Relaxed surfaces of La3IrO7 (Cmcm)

Miller indices refer to the conventional cell with roughly a = 11.2 Å, b = 7.4 Å, c = 7.6 Å. A slab's termination, or an adsorbate's site, needn't be the most stable one. Unless it was free, the lattice is the bulk crystal's, which may come from another functional.

A (101) slab with NH3 added as an adsorbate (3 H, 12 Ir, 36 La, 1 N and 84 O atoms), relaxed in r2SCAN with the first 42 atoms held:
136
Lattice="14.8969 0 0 -7.4481 13.5905 0 0 0 25.0972" pbc="T T F"
O 0.424 3.758 6.77
O 7.854 3.766 6.783
O 4.881 8.32 7.161
O 13.449 1.638 7.252
O 5.969 1.664 7.265
O -2.203 8.434 7.367
O 7.617 11.628 7.437
O 3.49 4.78 7.53
O 10.945 4.757 7.532
O 9.882 8.014 7.539
O 2.079 8.202 7.5
O 0.141 11.568 7.545
O 1.336 1.292 7.73
O 8.736 1.282 7.721
La 1.44 5.629 7.971
La 8.903 5.618 7.989
Ir -0.004 2.583 8.125
Ir 7.414 2.596 8.134
La -0.089 9.305 8.128
La -5.286 12.525 8.109
La 2.106 12.609 8.081
La 3.814 2.589 8.174
La 11.366 2.593 8.155
Ir 3.571 9.189 8.19
Ir -3.824 9.25 8.231
La 7.24 9.44 8.188
La -2.387 6.235 8.381
La 5.07 6.176 8.405
La -1.381 13.087 8.424
La 6.096 13.058 8.422
O -2.735 10.836 8.638
O -1.446 3.883 8.707
O 5.986 3.896 8.723
O 5.102 10.591 8.679
O 11.362 0.215 8.848
O 7.215 7.052 8.797
O 3.907 0.26 8.873
O -0.218 6.964 8.919
O -5.349 10.296 9.021
O 2.336 10.365 9.099
O 1.265 3.593 9.273
O 8.67 3.603 9.306
O -0.687 1.514 9.742
O 6.751 1.512 9.739
O -3.03 8.285 9.747
O 4.437 8.354 9.788
O 2.643 6.15 9.998
O 9.723 6.272 10.227
O -6.262 12.962 10.179
O 1.379 13.019 10.22
O -0.335 9.515 10.405
O 3.987 2.701 10.497
O 11.425 2.69 10.487
O 7.166 9.464 10.531
O -2.439 5.81 10.796
O -1.395 12.666 10.772
O 5.996 12.76 10.832
O 5.264 5.988 10.861
La 6.132 3.539 11.144
La -1.337 3.597 11.105
La 5.054 10.35 11.147
La -2.4 10.378 11.193
Ir -0.067 0.442 11.309
La 3.933 0.405 11.34
Ir 7.462 0.425 11.304
La 11.073 0.414 11.325
Ir -3.764 7.234 11.288
Ir 3.708 7.208 11.26
La 7.531 7.189 11.268
La 9.792 4.048 11.44
La 2.354 4.059 11.42
La -0.157 7.265 11.359
La 1.281 10.855 11.455
La 8.765 10.883 11.554
O 2.149 8.438 11.66
O 1.246 1.757 11.766
O 8.858 1.763 11.831
O 9.831 8.638 11.814
O 0.274 5 12.069
O 3.446 11.724 12.093
O -4.004 11.778 12.135
O 7.736 4.903 12.2
O -2.327 8.167 12.336
O 6.083 1.393 12.379
O 13.496 1.499 12.395
O 4.754 8.279 12.57
O 2.983 6.048 12.733
O 10.374 6.165 12.794
O 0.817 12.925 12.824
O -6.876 12.961 12.859
O -1.093 10.733 13.175
O 6.148 10.836 13.324
O 5.101 4.056 13.489
O 3.485 0.715 13.592
O 10.983 0.61 13.733
O -2.031 4.294 13.72
O 7.618 7.521 13.662
O 0.217 7.4 13.834
O 10.346 3.539 13.907
O 2.354 3.799 13.875
O 1.486 10.506 13.876
O 8.805 10.594 13.973
La 2.438 8.257 14.064
La 8.795 1.325 14.22
La 1.354 1.412 14.199
La 9.825 8.205 14.234
Ir 3.855 5.245 14.318
Ir 11.248 5.244 14.275
La 0.327 5.026 14.427
Ir 0.128 11.854 14.357
La 12.665 1.99 14.501
La 7.462 5.121 14.501
La 3.613 11.867 14.465
Ir 7.351 11.875 14.512
La -1.46 8.857 14.617
La -3.991 11.966 14.615
La 5.234 1.775 14.696
La 5.955 8.81 14.665
O -1.134 13.154 14.747
O -2.689 6.691 14.929
O 6.009 13.16 14.863
O -3.511 9.746 15.009
O -0.162 2.814 15.144
O 7.278 2.849 15.076
O 9.579 5.966 15.149
O 5.284 6.226 15.088
O 3.918 9.645 15.14
O 2.518 6.126 15.327
O 1.573 12.778 15.369
O -6.157 12.872 15.373
O -0.359 10.686 15.947
O 6.905 10.74 15.875
N 4.027 0.27 16.403
H 0.198 11.005 16.666
H 3.206 0.379 16.996
H -2.689 13.583 17.06

A (101) slab with NH3 added as an adsorbate (3 H, 12 Ir, 36 La, 1 N and 84 O atoms), relaxed in r2SCAN with the first 42 atoms held:
136
Lattice="14.8969 0 0 -7.4481 13.5905 0 0 0 25.0972" pbc="T T F"
O 0.424 3.758 6.77
O 7.854 3.766 6.783
O 4.881 8.32 7.161
O 13.449 1.638 7.252
O 5.969 1.664 7.265
O -2.203 8.434 7.367
O 7.617 11.628 7.437
O 3.49 4.78 7.53
O 10.945 4.757 7.532
O 9.882 8.014 7.539
O 2.079 8.202 7.5
O 0.141 11.568 7.545
O 1.336 1.292 7.73
O 8.736 1.282 7.721
La 1.44 5.629 7.971
La 8.903 5.618 7.989
Ir -0.004 2.583 8.125
Ir 7.414 2.596 8.134
La -0.089 9.305 8.128
La -5.286 12.525 8.109
La 2.106 12.609 8.081
La 3.814 2.589 8.174
La 11.366 2.593 8.155
Ir 3.571 9.189 8.19
Ir -3.824 9.25 8.231
La 7.24 9.44 8.188
La -2.387 6.235 8.381
La 5.07 6.176 8.405
La -1.381 13.087 8.424
La 6.096 13.058 8.422
O -2.735 10.836 8.638
O -1.446 3.883 8.707
O 5.986 3.896 8.723
O 5.102 10.591 8.679
O 11.362 0.215 8.848
O 7.215 7.052 8.797
O 3.907 0.26 8.873
O -0.218 6.964 8.919
O -5.349 10.296 9.021
O 2.336 10.365 9.099
O 1.265 3.593 9.273
O 8.67 3.603 9.306
O -0.668 1.511 9.726
O 6.769 1.503 9.727
O -3.024 8.279 9.748
O 4.436 8.358 9.792
O 2.645 6.159 10.002
O 9.74 6.268 10.219
O -6.156 12.959 10.217
O 1.361 13.014 10.234
O -0.328 9.527 10.424
O 4.004 2.682 10.496
O 11.451 2.667 10.491
O 7.159 9.446 10.53
O -2.429 5.805 10.804
O -1.421 12.679 10.775
O 5.978 12.721 10.802
O 5.269 5.987 10.856
La 6.149 3.545 11.111
La -1.297 3.573 11.071
La -2.394 10.377 11.149
La 5.061 10.366 11.137
Ir -0.009 0.423 11.309
La 3.751 0.427 11.329
Ir 7.444 0.418 11.306
La 11.208 0.393 11.313
Ir -3.756 7.234 11.293
Ir 3.712 7.209 11.267
La 7.548 7.173 11.254
La 2.362 4.04 11.415
La 9.814 4.036 11.422
La -0.141 7.251 11.362
La 1.277 10.884 11.485
La 8.742 10.854 11.54
O 2.146 8.435 11.674
O 1.445 1.711 11.799
O 8.849 1.746 11.833
O 9.837 8.623 11.811
O 0.289 4.98 12.078
O 3.436 11.717 12.114
O -4.006 11.754 12.14
O 7.755 4.884 12.178
O -2.304 8.185 12.325
O 6.049 1.406 12.365
O 13.562 1.499 12.396
O 4.756 8.282 12.579
O 2.998 6.034 12.736
O 10.383 6.137 12.786
O -6.784 12.898 12.883
O 0.696 12.928 12.884
O -1.164 10.803 13.25
O 6.146 10.868 13.35
O 5.161 4.071 13.474
O 7.608 7.472 13.637
O 11.033 0.544 13.765
O 3.528 0.624 13.796
O 10.462 3.466 13.823
O -1.961 4.32 13.812
O 0.23 7.378 13.847
O 2.422 3.785 13.879
O 1.46 10.513 13.888
O 8.801 10.519 13.97
La 2.445 8.255 14.067
La 1.322 1.341 14.172
La 8.877 1.33 14.176
Ir 11.293 5.212 14.246
Ir 3.89 5.251 14.32
La 9.809 8.13 14.292
La 0.402 4.999 14.439
La 5.34 1.825 14.53
La 12.713 1.986 14.504
La 7.454 5.126 14.471
La -3.965 11.842 14.478
Ir 0.037 11.825 14.471
La 3.607 11.814 14.46
Ir 7.414 11.877 14.507
La -1.464 8.814 14.621
La 6.009 8.828 14.651
O -2.746 6.713 14.927
O -1.287 13.135 14.853
O 6.164 13.245 14.858
O 7.336 2.824 15.041
O 9.59 5.838 15.114
O 5.304 6.212 15.12
O 3.945 9.632 15.134
O -3.522 9.695 15.078
O -0.12 2.802 15.162
O 2.555 6.126 15.337
O -6.023 12.788 15.393
O 1.466 12.761 15.357
O -0.439 10.686 15.831
O 6.867 10.8 15.905
H 8.188 9.706 16.72
N 8.779 8.869 16.775
H 9.718 9.198 16.991
H 8.48 8.314 17.568

A (101) slab with NH3 added as an adsorbate (3 H, 12 Ir, 36 La, 1 N and 84 O atoms), relaxed in r2SCAN with the first 42 atoms held:
136
Lattice="14.8969 0 0 -7.4481 13.5905 0 0 0 25.0972" pbc="T T F"
O 0.424 3.758 6.77
O 7.854 3.766 6.783
O 4.881 8.32 7.161
O 13.449 1.638 7.252
O 5.969 1.664 7.265
O -2.203 8.434 7.367
O 7.617 11.628 7.437
O 3.49 4.78 7.53
O 10.945 4.757 7.532
O 9.882 8.014 7.539
O 2.079 8.202 7.5
O 0.141 11.568 7.545
O 1.336 1.292 7.73
O 8.736 1.282 7.721
La 1.44 5.629 7.971
La 8.903 5.618 7.989
Ir -0.004 2.583 8.125
Ir 7.414 2.596 8.134
La -0.089 9.305 8.128
La -5.286 12.525 8.109
La 2.106 12.609 8.081
La 3.814 2.589 8.174
La 11.366 2.593 8.155
Ir 3.571 9.189 8.19
Ir -3.824 9.25 8.231
La 7.24 9.44 8.188
La -2.387 6.235 8.381
La 5.07 6.176 8.405
La -1.381 13.087 8.424
La 6.096 13.058 8.422
O -2.735 10.836 8.638
O -1.446 3.883 8.707
O 5.986 3.896 8.723
O 5.102 10.591 8.679
O 11.362 0.215 8.848
O 7.215 7.052 8.797
O 3.907 0.26 8.873
O -0.218 6.964 8.919
O -5.349 10.296 9.021
O 2.336 10.365 9.099
O 1.265 3.593 9.273
O 8.67 3.603 9.306
O -0.673 1.511 9.725
O 6.767 1.505 9.729
O -3.024 8.284 9.747
O 4.436 8.358 9.792
O 2.639 6.157 10.002
O 9.74 6.264 10.22
O -6.197 12.949 10.19
O 1.376 13.016 10.241
O -0.332 9.524 10.424
O 4.006 2.693 10.495
O 11.446 2.666 10.498
O 7.157 9.443 10.528
O -2.423 5.805 10.799
O -1.411 12.669 10.774
O 5.96 12.725 10.808
O 5.266 5.992 10.858
La 6.147 3.54 11.122
La -1.304 3.561 11.08
La 5.06 10.368 11.14
La -2.397 10.377 11.153
Ir -0.017 0.418 11.305
La 3.805 0.433 11.341
Ir 7.442 0.422 11.309
La 11.182 0.388 11.309
Ir -3.749 7.225 11.285
Ir 3.705 7.209 11.263
La 7.534 7.178 11.255
La 2.356 4.035 11.416
La 9.809 4.036 11.424
La -0.14 7.252 11.353
La 1.272 10.886 11.484
La 8.736 10.868 11.529
O 2.14 8.437 11.67
O 1.446 1.704 11.784
O 8.844 1.758 11.831
O 9.832 8.617 11.803
O 0.279 4.979 12.077
O 3.432 11.715 12.124
O -4.006 11.759 12.129
O 7.754 4.899 12.185
O -2.314 8.178 12.33
O 6.047 1.405 12.358
O 13.579 1.489 12.42
O 4.744 8.281 12.58
O 2.986 6.041 12.732
O 10.397 6.141 12.789
O -6.798 12.898 12.888
O 0.691 12.927 12.885
O -1.169 10.803 13.252
O 6.177 10.827 13.335
O 5.142 4.06 13.473
O 7.618 7.491 13.665
O 3.533 0.616 13.772
O 11.015 0.564 13.765
O -2 4.256 13.761
O 0.227 7.377 13.833
O 10.37 3.508 13.867
O 2.396 3.801 13.889
O 1.447 10.511 13.887
O 8.848 10.523 13.946
La 1.334 1.332 14.146
La 2.431 8.256 14.064
La 8.848 1.338 14.176
La 9.83 8.16 14.217
Ir 11.28 5.208 14.263
Ir 3.886 5.257 14.305
La 0.346 5.004 14.422
La 12.725 1.952 14.517
La 7.489 5.123 14.479
La -3.975 11.84 14.478
Ir 0.03 11.826 14.473
La 3.586 11.826 14.467
Ir 7.421 11.84 14.511
La 5.307 1.828 14.609
La -1.451 8.816 14.631
La 5.969 8.812 14.656
O -2.659 6.646 14.935
O -1.29 13.134 14.864
O 6.117 13.158 14.881
O -3.513 9.675 15.027
O 7.326 2.839 15.063
O 9.606 5.923 15.136
O 5.309 6.192 15.119
O 3.922 9.645 15.14
O -0.111 2.791 15.181
O 2.546 6.119 15.335
O -6.034 12.794 15.386
O 1.459 12.764 15.359
O -0.442 10.686 15.835
O 6.961 10.698 15.876
H 2.867 3.294 16.051
N 3.463 2.689 16.623
H 2.848 2.083 17.16
H 3.899 3.306 17.302

A (101) slab with OH added as an adsorbate (1 H, 12 Ir, 36 La and 85 O atoms, net moment 0.3 μB), relaxed in r2SCAN with the first 70 atoms held:
134
Lattice="14.8969 0 0 -7.4481 13.5905 0 0 0 25.0972" pbc="T T F"
O 0.442 3.753 6.776
O 7.891 3.753 6.776
O 5.995 1.653 7.253
O 13.444 1.653 7.253
O -2.241 8.374 7.316
O 5.208 8.374 7.316
O 3.515 4.777 7.527
O 10.964 4.777 7.527
O 2.319 8.199 7.505
O 9.767 8.199 7.505
O 0.168 11.579 7.488
O 7.616 11.579 7.488
O 1.309 1.272 7.734
O 8.758 1.272 7.734
La 1.469 5.601 7.986
La 8.917 5.601 7.986
Ir -0.007 2.584 8.129
Ir 7.442 2.584 8.129
La -5.293 12.54 8.111
La 2.155 12.54 8.111
La 3.884 2.592 8.166
La 11.333 2.592 8.166
Ir -3.788 9.261 8.216
Ir 3.66 9.261 8.216
La -0.139 9.363 8.153
La 7.31 9.363 8.153
La -2.347 6.219 8.381
La 5.101 6.219 8.381
La -1.338 13.085 8.418
La 6.111 13.085 8.418
O -2.523 10.726 8.619
O 4.925 10.726 8.619
O -1.433 3.89 8.706
O 6.015 3.89 8.705
O 3.931 0.236 8.857
O 11.38 0.236 8.857
O -0.174 7.008 8.867
O 7.275 7.008 8.867
O -5.19 10.381 9.139
O 2.258 10.382 9.139
O 1.27 3.592 9.286
O 8.718 3.592 9.286
O -0.661 1.469 9.722
O 6.787 1.469 9.722
O -3.063 8.265 9.722
O 4.386 8.265 9.722
O 2.381 6.213 10.248
O 9.829 6.213 10.248
O -6.107 13.007 10.247
O 1.341 13.007 10.247
O 3.955 2.682 10.542
O 11.403 2.682 10.542
O -0.23 9.477 10.542
O 7.219 9.477 10.542
O -2.383 5.855 10.775
O 5.065 5.855 10.775
O -1.343 12.652 10.776
O 6.105 12.652 10.776
La -1.376 3.53 11.115
La 6.073 3.53 11.115
La -2.348 10.325 11.115
La 5.1 10.325 11.115
Ir 0 0.404 11.299
La 3.724 0.404 11.299
Ir 7.449 0.404 11.299
La 11.173 0.404 11.299
Ir -3.724 7.199 11.299
La 0 7.199 11.299
Ir 3.725 7.199 11.299
La 7.449 7.199 11.299
La 9.748 4.026 11.474
La 2.383 4.1 11.492
La 8.802 10.845 11.524
La 1.349 10.852 11.511
O 1.332 1.725 11.821
O 8.845 1.735 11.826
O 2.316 8.51 11.825
O 9.789 8.529 11.837
O 0.273 4.923 12.094
O -3.945 11.729 12.107
O 3.497 11.718 12.099
O 7.7 4.922 12.185
O 6.065 1.382 12.339
O 13.474 1.399 12.346
O -2.319 8.179 12.33
O 5.107 8.213 12.348
O 10.48 6.092 12.79
O 3.1 6.123 12.883
O -6.774 12.906 12.853
O 0.665 12.904 12.868
O -1.251 10.799 13.289
O 6.188 10.829 13.302
O 5.105 3.979 13.368
O -2.087 4.159 13.566
O 3.503 0.604 13.743
O 7.617 7.442 13.719
O 10.971 0.514 13.751
O 0.186 7.354 13.776
O 2.371 3.696 13.91
O 1.414 10.5 13.913
O 8.858 10.502 13.917
O 10.324 3.415 13.986
La 1.32 1.305 14.229
La 8.798 1.305 14.196
La 2.377 8.097 14.225
La 9.815 8.093 14.237
Ir 11.205 5.116 14.313
La 0.213 4.976 14.44
Ir 3.742 5.044 14.429
La 12.667 1.925 14.48
La 7.313 5.108 14.485
La -3.884 11.81 14.451
Ir -0.019 11.8 14.483
La 3.523 11.787 14.451
Ir 7.445 11.815 14.488
La 5.244 1.913 14.58
La -1.481 8.768 14.601
La 5.96 8.799 14.596
O 5.059 6.309 14.921
O -1.327 13.114 14.861
O 6.187 13.169 14.855
O 7.308 2.836 15.009
O -2.658 6.519 14.966
O -3.535 9.622 15.032
O 9.531 5.841 15.135
O 3.91 9.603 15.073
O -0.194 2.755 15.157
O 2.258 5.958 15.379
O -5.995 12.742 15.356
O 1.414 12.743 15.365
O -0.484 10.653 15.835
O 6.966 10.681 15.843
O 4.216 3.829 15.972
H 3.65 4.096 16.704

A (101) slab (12 Ir, 36 La and 84 O atoms), relaxed in r2SCAN with the first 70 atoms held:
132
Lattice="14.8969 0 0 -7.4481 13.5905 0 0 0 25.0972" pbc="T T F"
O 0.442 3.753 6.776
O 7.891 3.753 6.776
O 5.995 1.653 7.253
O 13.444 1.653 7.253
O -2.241 8.374 7.316
O 5.208 8.374 7.316
O 3.515 4.777 7.527
O 10.964 4.777 7.527
O 2.319 8.199 7.505
O 9.767 8.199 7.505
O 0.168 11.579 7.488
O 7.616 11.579 7.488
O 1.309 1.272 7.734
O 8.758 1.272 7.734
La 1.469 5.601 7.986
La 8.917 5.601 7.986
Ir -0.007 2.584 8.129
Ir 7.442 2.584 8.129
La -5.293 12.54 8.111
La 2.155 12.54 8.111
La 3.884 2.592 8.166
La 11.333 2.592 8.166
Ir -3.788 9.261 8.216
Ir 3.66 9.261 8.216
La -0.139 9.363 8.153
La 7.31 9.363 8.153
La -2.347 6.219 8.381
La 5.101 6.219 8.381
La -1.338 13.085 8.418
La 6.111 13.085 8.418
O -2.523 10.726 8.619
O 4.925 10.726 8.619
O -1.433 3.89 8.706
O 6.015 3.89 8.705
O 3.931 0.236 8.857
O 11.38 0.236 8.857
O -0.174 7.008 8.867
O 7.275 7.008 8.867
O -5.19 10.381 9.139
O 2.258 10.382 9.139
O 1.27 3.592 9.286
O 8.718 3.592 9.286
O -0.661 1.469 9.722
O 6.787 1.469 9.722
O -3.063 8.265 9.722
O 4.386 8.265 9.722
O 2.381 6.213 10.248
O 9.829 6.213 10.248
O -6.107 13.007 10.247
O 1.341 13.007 10.247
O 3.955 2.682 10.542
O 11.403 2.682 10.542
O -0.23 9.477 10.542
O 7.219 9.477 10.542
O -2.383 5.855 10.775
O 5.065 5.855 10.775
O -1.343 12.652 10.776
O 6.105 12.652 10.776
La -1.376 3.53 11.115
La 6.073 3.53 11.115
La -2.348 10.325 11.115
La 5.1 10.325 11.115
Ir 0 0.404 11.299
La 3.724 0.404 11.299
Ir 7.449 0.404 11.299
La 11.173 0.404 11.299
Ir -3.724 7.199 11.299
La 0 7.199 11.299
Ir 3.725 7.199 11.299
La 7.449 7.199 11.299
La 9.747 4.018 11.471
La 2.368 4.057 11.536
La 1.337 10.867 11.516
La 8.794 10.864 11.52
O 8.861 1.739 11.842
O 2.328 8.527 11.819
O 9.784 8.526 11.833
O 1.398 1.733 11.857
O 0.273 4.918 12.131
O -3.945 11.717 12.119
O 3.508 11.705 12.097
O 7.679 4.911 12.191
O -2.304 8.165 12.336
O 5.063 8.16 12.334
O 6.046 1.394 12.352
O 13.483 1.404 12.355
O 3.093 6.12 12.711
O 10.482 6.094 12.8
O -6.782 12.878 12.882
O 0.684 12.891 12.883
O -1.203 10.77 13.28
O 6.172 10.771 13.329
O 5.094 3.962 13.555
O -2.078 4.13 13.573
O 7.597 7.429 13.723
O 10.98 0.495 13.755
O 3.516 0.563 13.775
O 0.236 7.323 13.817
O 1.456 10.466 13.911
O 8.859 10.475 13.926
O 10.294 3.448 13.972
O 2.409 3.658 14.036
La 1.325 1.284 14.214
La 8.819 1.277 14.194
La 2.416 8.06 14.186
La 9.814 8.103 14.222
Ir 11.235 5.118 14.318
La 3.569 11.763 14.442
La 12.677 1.893 14.482
La 0.172 4.938 14.46
La 7.391 5.07 14.516
La -3.905 11.784 14.46
Ir 0.026 11.769 14.481
Ir 7.443 11.793 14.492
La 5.306 1.79 14.561
La -1.455 8.756 14.605
Ir 3.81 4.906 14.69
La 6.004 8.791 14.684
O -1.292 13.085 14.866
O 6.148 13.116 14.86
O -2.552 6.451 14.987
O -3.515 9.596 15.031
O 7.314 2.797 15.067
O 3.93 9.544 15.057
O -0.203 2.744 15.166
O 9.584 5.879 15.16
O 5.168 6.136 15.161
O -6.01 12.716 15.373
O 1.456 12.708 15.367
O 2.399 5.891 15.461
O -0.448 10.622 15.835
O 6.973 10.651 15.863

A (101) slab (12 Ir, 36 La and 84 O atoms), relaxed in HSE06+D4 with the first 70 atoms held:
132
Lattice="14.8969 0 0 -7.4481 13.5905 0 0 0 25.0972" pbc="T T F"
O 0.442 3.753 6.776
O 7.891 3.753 6.776
O 5.995 1.653 7.253
O 13.444 1.653 7.253
O -2.241 8.374 7.316
O 5.208 8.374 7.316
O 3.515 4.777 7.527
O 10.964 4.777 7.527
O 2.319 8.199 7.505
O 9.767 8.199 7.505
O 0.168 11.579 7.488
O 7.616 11.579 7.488
O 1.309 1.272 7.734
O 8.758 1.272 7.734
La 1.469 5.601 7.986
La 8.917 5.601 7.986
Ir -0.007 2.584 8.129
Ir 7.442 2.584 8.129
La -5.293 12.54 8.111
La 2.155 12.54 8.111
La 3.884 2.592 8.166
La 11.333 2.592 8.166
Ir -3.788 9.261 8.216
Ir 3.66 9.261 8.216
La -0.139 9.363 8.153
La 7.31 9.363 8.153
La -2.347 6.219 8.381
La 5.101 6.219 8.381
La -1.338 13.085 8.418
La 6.111 13.085 8.418
O -2.523 10.726 8.619
O 4.925 10.726 8.619
O -1.433 3.89 8.706
O 6.015 3.89 8.705
O 3.931 0.236 8.857
O 11.38 0.236 8.857
O -0.174 7.008 8.867
O 7.275 7.008 8.867
O -5.19 10.381 9.139
O 2.258 10.382 9.139
O 1.27 3.592 9.286
O 8.718 3.592 9.286
O -0.661 1.469 9.722
O 6.787 1.469 9.722
O -3.063 8.265 9.722
O 4.386 8.265 9.722
O 2.381 6.213 10.248
O 9.829 6.213 10.248
O -6.107 13.007 10.247
O 1.341 13.007 10.247
O 3.955 2.682 10.542
O 11.403 2.682 10.542
O -0.23 9.477 10.542
O 7.219 9.477 10.542
O -2.383 5.855 10.775
O 5.065 5.855 10.775
O -1.343 12.652 10.776
O 6.105 12.652 10.776
La -1.376 3.53 11.115
La 6.073 3.53 11.115
La -2.348 10.325 11.115
La 5.1 10.325 11.115
Ir 0 0.404 11.299
La 3.724 0.404 11.299
Ir 7.449 0.404 11.299
La 11.173 0.404 11.299
Ir -3.724 7.199 11.299
La 0 7.199 11.299
Ir 3.725 7.199 11.299
La 7.449 7.199 11.299
La 9.739 4.017 11.441
La 2.369 4.059 11.497
La 1.332 10.871 11.491
La 8.791 10.864 11.492
O 1.409 1.721 11.84
O 8.861 1.732 11.832
O 2.345 8.548 11.805
O 9.775 8.506 11.835
O 0.275 4.906 12.093
O -3.952 11.709 12.087
O 3.504 11.705 12.061
O 7.673 4.901 12.159
O 6.04 1.393 12.321
O 13.487 1.417 12.332
O -2.3 8.182 12.305
O 5.088 8.16 12.279
O 3.037 6.163 12.679
O 10.463 6.07 12.779
O -6.775 12.866 12.857
O 0.693 12.887 12.864
O -1.153 10.756 13.223
O 6.196 10.764 13.272
O 5.078 3.934 13.518
O -2.043 4.172 13.613
O 11.003 0.485 13.728
O 3.528 0.553 13.747
O 7.583 7.421 13.699
O 0.214 7.312 13.79
O 10.382 3.422 13.919
O 1.466 10.482 13.866
O 8.85 10.482 13.88
O 2.403 3.671 13.973
La 2.381 8.083 14.141
La 1.343 1.273 14.162
La 8.851 1.266 14.153
La 9.801 8.08 14.18
Ir 11.232 5.123 14.259
La 12.695 1.905 14.428
La 0.241 4.908 14.403
La -3.983 11.765 14.411
Ir 0.03 11.763 14.436
La 3.521 11.752 14.388
Ir 7.436 11.789 14.445
La 5.337 1.758 14.495
La 7.374 5.059 14.463
La -1.484 8.761 14.528
Ir 3.814 4.893 14.64
La 5.995 8.808 14.603
O -1.264 13.063 14.813
O 6.168 13.094 14.806
O -2.665 6.514 14.916
O 7.335 2.781 14.981
O 3.926 9.534 14.973
O -3.534 9.595 14.952
O -0.177 2.719 15.099
O 9.562 5.825 15.077
O 5.181 6.072 15.127
O -6.027 12.708 15.325
O 1.452 12.697 15.319
O 2.429 5.892 15.401
O -0.435 10.616 15.763
O 6.969 10.651 15.793

A (101) slab with OH added as an adsorbate (1 H, 12 Ir, 36 La and 85 O atoms, net moment 1 μB), relaxed in HSE06+D4 with the first 70 atoms held:
134
Lattice="14.8969 0 0 -7.4481 13.5905 0 0 0 25.0972" pbc="T T F"
O 0.442 3.753 6.776
O 7.891 3.753 6.776
O 5.995 1.653 7.253
O 13.444 1.653 7.253
O -2.241 8.374 7.316
O 5.208 8.374 7.316
O 3.515 4.777 7.527
O 10.964 4.777 7.527
O 2.319 8.199 7.505
O 9.767 8.199 7.505
O 0.168 11.579 7.488
O 7.616 11.579 7.488
O 1.309 1.272 7.734
O 8.758 1.272 7.734
La 1.469 5.601 7.986
La 8.917 5.601 7.986
Ir -0.007 2.584 8.129
Ir 7.442 2.584 8.129
La -5.293 12.54 8.111
La 2.155 12.54 8.111
La 3.884 2.592 8.166
La 11.333 2.592 8.166
Ir -3.788 9.261 8.216
Ir 3.66 9.261 8.216
La -0.139 9.363 8.153
La 7.31 9.363 8.153
La -2.347 6.219 8.381
La 5.101 6.219 8.381
La -1.338 13.085 8.418
La 6.111 13.085 8.418
O -2.523 10.726 8.619
O 4.925 10.726 8.619
O -1.433 3.89 8.706
O 6.015 3.89 8.705
O 3.931 0.236 8.857
O 11.38 0.236 8.857
O -0.174 7.008 8.867
O 7.275 7.008 8.867
O -5.19 10.381 9.139
O 2.258 10.382 9.139
O 1.27 3.592 9.286
O 8.718 3.592 9.286
O -0.661 1.469 9.722
O 6.787 1.469 9.722
O -3.063 8.265 9.722
O 4.386 8.265 9.722
O 2.381 6.213 10.248
O 9.829 6.213 10.248
O -6.107 13.007 10.247
O 1.341 13.007 10.247
O 3.955 2.682 10.542
O 11.403 2.682 10.542
O -0.23 9.477 10.542
O 7.219 9.477 10.542
O -2.383 5.855 10.775
O 5.065 5.855 10.775
O -1.343 12.652 10.776
O 6.105 12.652 10.776
La -1.376 3.53 11.115
La 6.073 3.53 11.115
La -2.348 10.325 11.115
La 5.1 10.325 11.115
Ir 0 0.404 11.299
La 3.724 0.404 11.299
Ir 7.449 0.404 11.299
La 11.173 0.404 11.299
Ir -3.724 7.199 11.299
La 0 7.199 11.299
Ir 3.725 7.199 11.299
La 7.449 7.199 11.299
La 9.737 4.017 11.439
La 2.408 4.145 11.456
La 8.818 10.817 11.496
La 1.334 10.865 11.479
O 1.254 1.706 11.788
O 8.885 1.724 11.821
O 2.304 8.492 11.822
O 9.773 8.51 11.838
O 0.278 4.906 12.05
O -3.952 11.727 12.074
O 3.491 11.707 12.068
O 7.694 4.921 12.157
O 6.051 1.388 12.316
O 13.464 1.387 12.308
O -2.32 8.193 12.307
O 5.109 8.224 12.325
O 10.469 6.066 12.772
O -6.781 12.909 12.796
O 3.086 6.117 12.867
O 0.661 12.879 12.866
O -1.259 10.781 13.25
O 6.229 10.828 13.247
O 5.101 3.969 13.338
O -2.07 4.161 13.563
O 10.992 0.489 13.742
O 3.49 0.612 13.688
O 0.166 7.328 13.748
O 7.596 7.438 13.706
O 2.368 3.696 13.841
O 1.387 10.496 13.87
O 8.862 10.515 13.863
O 10.384 3.395 13.956
La 8.812 1.286 14.135
La 1.337 1.285 14.228
La 2.35 8.078 14.176
La 9.798 8.07 14.192
Ir 11.202 5.108 14.261
La 12.673 1.924 14.429
La 0.246 4.949 14.376
Ir 3.734 5.023 14.393
La 7.301 5.089 14.427
La -3.889 11.787 14.396
Ir -0.046 11.788 14.44
La 3.41 11.757 14.404
Ir 7.46 11.81 14.438
La 5.268 1.895 14.503
La -1.504 8.759 14.53
La 5.941 8.817 14.52
O -1.36 13.068 14.808
O 6.269 13.182 14.806
O 7.324 2.824 14.924
O 5.042 6.253 14.876
O -2.705 6.513 14.91
O -3.554 9.603 14.96
O 3.892 9.588 14.993
O -0.178 2.723 15.094
O 9.524 5.801 15.06
O 2.256 5.931 15.324
O -5.966 12.73 15.287
O 1.371 12.727 15.329
O -0.503 10.64 15.771
O 6.982 10.693 15.773
O 4.196 3.779 15.897
H 3.68 4.053 16.658
